Relaxed point defects in Si16C16BN8Al7 (P3m1)

Each is one defect in a periodic cell, named by the atoms that it adds and removes. Nearby atoms may have rearranged, and its site needn't be the most stable one. Unless it was free, the lattice is the bulk crystal's, which may come from another functional.

Sc in place of one Si atom (Al21B3C48N24ScSi47, charge +1), loosely relaxed in r2SCAN:
144
Lattice="9.2026 5.3131 0 0 10.6262 0 0 0 14.9674" pbc="T T T"
Si 4.659 2.71 0.006
Si 3.069 5.326 0.012
Si 3.053 10.552 0.006
Si 6.166 10.611 0.018
Si 9.195 15.933 0.012
Si 1.538 2.656 0.065
Si 0.01 5.285 0.06
Si 6.154 5.314 0.05
Si 1.544 7.955 0.051
Si 4.6 7.97 0.06
Si 7.7 7.977 0.061
Si 7.67 13.287 0.06
C 4.772 3.036 1.887
C 6.151 5.272 1.946
C 9.17 5.296 1.912
C 3.068 5.353 1.913
C 1.577 7.976 1.947
C 2.829 10.297 1.887
C 6.222 10.578 1.875
C 1.504 2.676 1.967
C 0.014 5.21 1.96
C 4.525 8.01 1.957
C 7.765 8.011 1.961
C 7.597 13.331 1.957
Sc 4.42 11.622 2.307
Si 1.486 0.861 2.505
B 0.004 3.541 2.529
Si 3.068 3.6 2.505
B 6.189 3.591 2.517
Si 1.516 6.185 2.493
Si 4.616 6.22 2.485
Si 7.674 6.222 2.493
B 3.046 8.786 2.514
Si 6.147 8.858 2.477
Si 7.674 11.501 2.477
Si 9.193 14.147 2.484
N 0.006 3.54 4.169
N 6.144 3.56 4.168
N 3.057 8.84 4.166
N 1.52 0.877 4.295
N 3.071 3.559 4.295
N 1.53 6.195 4.294
N 4.604 6.202 4.29
N 7.671 6.206 4.294
N 0 8.853 4.29
N 6.134 8.86 4.286
N 7.666 11.512 4.287
N 4.553 11.541 4.388
Al 1.504 2.676 4.844
Al 6.138 5.283 4.848
Al 1.563 7.984 4.849
Al 4.568 7.996 4.838
Al 7.7 8.001 4.842
Al 9.194 10.586 4.843
Al 7.632 13.299 4.839
Al 4.643 2.69 4.869
Al 3.069 5.327 4.911
Al 9.193 5.307 4.911
Al 3.059 10.576 4.866
Al 6.104 10.646 4.876
N 3.069 5.317 6.75
N 9.199 5.313 6.75
N 6.14 10.626 6.736
N 1.461 2.701 6.754
N 4.683 2.721 6.775
N 0.003 5.22 6.754
N 6.138 5.23 6.758
N 1.608 8.01 6.758
N 4.522 8.017 6.753
N 7.751 8.017 6.753
N 3.053 10.525 6.774
N 7.59 13.331 6.753
Al 1.511 0.872 7.434
Si 0.003 3.542 7.413
Si 6.139 3.549 7.421
Al 3.069 3.57 7.435
Al 1.552 6.185 7.427
Al 4.582 6.192 7.428
Al 7.689 6.193 7.427
Si 3.065 8.851 7.419
Al 6.136 8.885 7.421
Al 4.623 11.5 7.411
Al 7.646 11.499 7.421
Al 9.201 14.191 7.429
C 0.006 3.54 9.291
C 3.07 8.851 9.293
C 6.142 14.171 9.295
C 1.534 0.885 9.386
C 3.07 3.543 9.387
C 1.538 6.196 9.379
C 4.604 6.197 9.381
C 7.673 6.2 9.379
C 0.003 8.857 9.381
C 6.139 8.856 9.377
C 4.605 11.511 9.377
C 7.673 11.511 9.377
Si 0.001 0.001 9.983
Si 1.551 2.648 9.973
Si 0.004 5.325 9.966
Si 3.07 5.313 9.982
Si 6.14 5.327 9.965
Si 1.525 7.961 9.964
Si 4.618 7.962 9.965
Si 7.661 7.963 9.965
Si 3.072 10.638 9.963
Si 6.14 10.626 9.979
Si 4.595 13.275 9.965
Si 7.686 13.275 9.966
C 0.001 0 11.877
C 1.54 2.653 11.877
C 0.011 5.301 11.861
C 3.071 5.314 11.876
C 6.146 5.309 11.862
C 1.546 7.965 11.861
C 4.603 7.971 11.862
C 7.686 7.971 11.861
C 3.075 10.613 11.868
C 6.144 10.624 11.877
C 4.617 13.284 11.87
C 7.671 13.283 11.864
Si 0.007 1.77 12.494
Si 1.541 4.423 12.494
Si 4.607 4.436 12.469
Si 0.005 7.078 12.49
Si 3.076 7.085 12.488
Si 6.144 7.087 12.49
Si 1.531 9.733 12.469
Si 4.613 9.734 12.485
Si 7.682 9.736 12.484
Si 3.083 12.389 12.494
Si 6.15 12.394 12.487
Si 7.673 15.05 12.488
C 0.018 1.766 14.393
C 1.548 4.418 14.393
C 4.612 4.467 14.364
C 0.003 7.07 14.407
C 3.075 7.091 14.383
C 6.151 7.092 14.407
C 1.508 9.714 14.363
C 4.615 9.731 14.383
C 7.692 9.729 14.368
C 6.151 12.395 14.385
C 7.668 15.048 14.383
C 3.098 12.382 14.451

Sc in place of one Si atom (Al21B3C48N24ScSi47, atomic moments summing to 0.7 μB), loosely relaxed in r2SCAN:
144
Lattice="9.2026 5.3131 0 0 10.6262 0 0 0 14.9674" pbc="T T T"
Si 4.641 2.707 0.024
Si 3.07 5.325 0.014
Si 3.043 10.568 0.025
Si 6.166 10.608 0.018
Si 9.194 15.931 0.015
Si 1.531 2.658 0.064
Si 0.008 5.286 0.061
Si 6.146 5.313 0.054
Si 1.538 7.96 0.055
Si 4.596 7.975 0.062
Si 7.696 7.976 0.062
Si 7.662 13.285 0.062
C 4.734 2.994 1.892
C 9.17 5.298 1.918
C 3.065 5.35 1.918
C 2.845 10.344 1.893
C 6.26 10.554 1.871
C 1.49 2.682 1.967
C 0.026 5.208 1.963
C 6.152 5.269 1.954
C 1.58 7.976 1.954
C 4.525 8.014 1.96
C 7.772 8 1.963
C 7.593 13.327 1.959
Sc 4.491 11.577 2.365
B 0.008 3.537 2.511
Si 3.069 3.591 2.49
B 6.163 3.604 2.501
Si 1.519 6.191 2.484
Si 4.613 6.219 2.479
Si 7.669 6.215 2.484
B 3.026 8.8 2.499
Si 6.158 8.845 2.472
Si 1.493 11.486 2.49
Si 7.689 11.497 2.472
Si 9.192 14.148 2.478
N 0.005 3.539 4.171
N 6.137 3.558 4.169
N 3.054 8.845 4.17
N 3.069 3.556 4.295
N 1.53 6.196 4.295
N 4.602 6.203 4.291
N 7.669 6.203 4.295
N 6.137 8.856 4.289
N 1.522 11.504 4.295
N 7.67 11.51 4.289
N 9.2 14.165 4.291
N 4.569 11.531 4.438
Al 1.504 2.674 4.835
Al 6.136 5.281 4.841
Al 1.562 7.985 4.841
Al 4.565 7.997 4.831
Al 7.704 7.995 4.837
Al 9.199 10.583 4.837
Al 7.628 13.3 4.831
Al 4.639 2.691 4.868
Al 3.068 5.324 4.902
Al 3.056 10.577 4.867
Al 6.12 10.635 4.894
Al 9.194 15.933 4.902
N 3.068 5.317 6.746
N 9.2 5.311 6.746
N 1.46 2.699 6.753
N 4.682 2.723 6.779
N 0.003 5.219 6.754
N 6.138 5.229 6.757
N 1.607 8.009 6.757
N 4.521 8.016 6.753
N 7.751 8.014 6.754
N 3.05 10.523 6.779
N 6.146 10.62 6.751
N 7.588 13.329 6.753
Al 1.509 0.871 7.433
Si 0.003 3.54 7.412
Si 6.137 3.549 7.42
Al 3.067 3.571 7.434
Al 1.552 6.185 7.425
Al 4.582 6.19 7.425
Al 7.69 6.189 7.425
Si 3.063 8.85 7.42
Al 6.136 8.879 7.426
Al 4.623 11.499 7.407
Al 7.649 11.498 7.426
Al 9.2 14.189 7.426
C 0.003 3.54 9.29
C 3.069 8.851 9.295
C 6.14 14.169 9.295
C 1.533 0.885 9.386
C 3.069 3.543 9.386
C 1.536 6.197 9.376
C 4.602 6.196 9.38
C 7.672 6.198 9.377
C 0.002 8.856 9.38
C 6.137 8.853 9.381
C 4.604 11.51 9.375
C 7.672 11.511 9.381
Si 0 0 9.985
Si 1.549 2.648 9.974
Si 0.005 5.325 9.968
Si 3.068 5.314 9.985
Si 6.14 5.326 9.967
Si 1.525 7.959 9.967
Si 4.616 7.96 9.97
Si 7.661 7.96 9.968
Si 3.071 10.638 9.968
Si 6.138 10.624 9.984
Si 4.593 13.274 9.968
Si 7.685 13.275 9.97
C 1.535 2.656 11.874
C 0.009 5.301 11.861
C 3.07 5.316 11.876
C 6.143 5.306 11.86
C 1.543 7.967 11.86
C 4.602 7.972 11.866
C 7.684 7.967 11.861
C -0.001 10.624 11.876
C 3.072 10.616 11.869
C 6.142 10.622 11.879
C 4.614 13.285 11.869
C 7.668 13.282 11.866
Si 0.007 1.767 12.496
Si 1.541 4.424 12.495
Si 4.607 4.435 12.477
Si 0.005 7.077 12.494
Si 3.073 7.087 12.492
Si 6.143 7.083 12.494
Si 1.531 9.732 12.477
Si 4.608 9.736 12.493
Si 7.683 9.733 12.485
Si 3.078 12.392 12.5
Si 6.143 12.394 12.493
Si 7.671 15.049 12.492
C 0.012 1.764 14.392
C 1.546 4.421 14.392
C 4.61 4.46 14.364
C 0 7.07 14.409
C 3.071 7.092 14.386
C 6.147 7.091 14.409
C 1.511 9.718 14.363
C 4.608 9.736 14.39
C 7.693 9.727 14.366
C 3.087 12.387 14.442
C 6.144 12.394 14.39
C 7.665 15.047 14.386

Sc in place of one Si atom (Al21B3C48N24ScSi47, charge -1), loosely relaxed in r2SCAN:
144
Lattice="9.2026 5.3131 0 0 10.6262 0 0 0 14.9674" pbc="T T T"
Si 3.073 5.324 0.019
Si 6.166 10.608 0.016
Si 9.197 15.93 0.02
Si 1.533 2.657 0.068
Si 4.622 2.703 0.069
Si 0.01 5.288 0.06
Si 6.136 5.311 0.059
Si 1.535 7.97 0.058
Si 4.592 7.983 0.064
Si 7.695 7.974 0.06
Si 3.037 10.587 0.068
Si 7.653 13.285 0.065
C 4.698 2.922 1.91
C 9.165 5.301 1.923
C 3.06 5.352 1.923
C 2.885 10.409 1.909
C 6.316 10.522 1.853
C 1.48 2.688 1.965
C 0.04 5.207 1.961
C 6.146 5.271 1.958
C 1.577 7.981 1.957
C 4.523 8.023 1.961
C 7.779 7.989 1.961
C 7.587 13.322 1.961
B 0.014 3.533 2.499
Si 3.087 3.576 2.467
B 6.123 3.599 2.488
Si 1.525 6.199 2.476
Si 4.607 6.22 2.473
Si 7.664 6.206 2.476
B 3.014 8.835 2.48
Si 6.171 8.833 2.466
Si 1.514 11.478 2.466
Sc 4.586 11.519 2.451
Si 7.707 11.49 2.466
Si 9.188 14.152 2.472
N 0.003 3.54 4.171
N 6.13 3.557 4.169
N 3.053 8.852 4.174
N 1.521 0.879 4.292
N 3.067 3.556 4.293
N 1.53 6.2 4.295
N 4.6 6.207 4.292
N 7.666 6.201 4.295
N 6.141 8.854 4.292
N 7.673 11.506 4.292
N 9.196 14.165 4.292
N 4.588 11.519 4.519
Al 1.506 2.673 4.818
Al 0.002 5.27 4.83
Al 6.132 5.28 4.831
Al 1.562 7.989 4.832
Al 4.562 8.001 4.822
Al 7.707 7.99 4.83
Al 7.623 13.301 4.82
Al 4.633 2.694 4.863
Al 3.067 5.321 4.889
Al 9.196 5.31 4.889
Al 3.05 10.58 4.864
Al 6.14 10.624 4.924
N 1.459 2.7 6.749
N 3.067 5.318 6.74
N 9.197 5.311 6.74
N 4.681 2.731 6.783
N 0.005 5.22 6.753
N 6.137 5.231 6.754
N 1.605 8.008 6.755
N 4.521 8.018 6.752
N 7.752 8.012 6.753
N 3.043 10.521 6.784
N 6.159 10.612 6.773
N 7.587 13.329 6.751
Al 1.507 0.871 7.427
Si 0.004 3.539 7.406
Al 3.066 3.572 7.427
Si 6.136 3.55 7.418
Al 1.554 6.186 7.42
Al 4.58 6.191 7.419
Al 7.689 6.188 7.419
Si 3.06 8.85 7.417
Al 6.138 8.872 7.431
Al 4.622 11.5 7.391
Al 7.656 11.501 7.43
Al 9.199 14.191 7.419
C 0.001 3.541 9.286
C 6.141 3.544 9.294
C 3.068 8.85 9.293
C 1.531 0.887 9.381
C 3.066 3.545 9.381
C 1.535 6.197 9.372
C 4.601 6.198 9.375
C 7.671 6.198 9.372
C 0 8.856 9.375
C 6.135 8.852 9.383
C 4.603 11.511 9.368
C 7.672 11.513 9.383
Si 0 0 9.984
Si 1.547 2.649 9.972
Si 0.005 5.326 9.967
Si 3.068 5.314 9.984
Si 6.138 5.328 9.967
Si 1.523 7.96 9.967
Si 4.614 7.961 9.973
Si 7.66 7.96 9.967
Si 3.07 10.64 9.966
Si 6.135 10.626 9.984
Si 4.592 13.274 9.966
Si 7.683 13.276 9.973
C 1.532 2.658 11.867
C 0.009 5.303 11.857
C 3.068 5.317 11.872
C 6.14 5.307 11.857
C 9.2 5.311 11.872
C 1.541 7.969 11.856
C 4.598 7.974 11.865
C 7.681 7.967 11.857
C 3.07 10.617 11.863
C 6.139 10.624 11.879
C 4.612 13.286 11.863
C 7.665 13.284 11.866
Si 0.006 1.768 12.497
Si 1.541 4.425 12.497
Si 4.605 4.434 12.485
Si 0.003 7.08 12.495
Si 3.07 7.087 12.496
Si 6.14 7.084 12.495
Si 1.531 9.735 12.484
Si 4.603 9.74 12.502
Si 7.683 9.733 12.484
Si 3.075 12.395 12.505
Si 6.138 12.396 12.503
Si 7.669 15.051 12.496
C 0.01 1.764 14.388
C 1.545 4.422 14.389
C 7.661 4.424 14.387
C 4.607 4.452 14.36
C 3.068 7.094 14.387
C 6.143 7.092 14.408
C 1.516 9.724 14.36
C 4.601 9.742 14.393
C 7.695 9.726 14.358
C 3.079 12.392 14.427
C 6.135 12.396 14.394
C 9.199 12.387 14.407
